Relaxed crystal structures

HgF4 (Cmce), relaxed in r2SCAN:
{"group": "Cmce", "cell": {"a": 7.635, "b": 6.33, "c": 6.329}, "sites": [["Hg", "4a", 0, 0, 0], ["F", "8d", 0.25, 0, 0], ["F", "8f", 0, 0.2151, 0.2131]]}
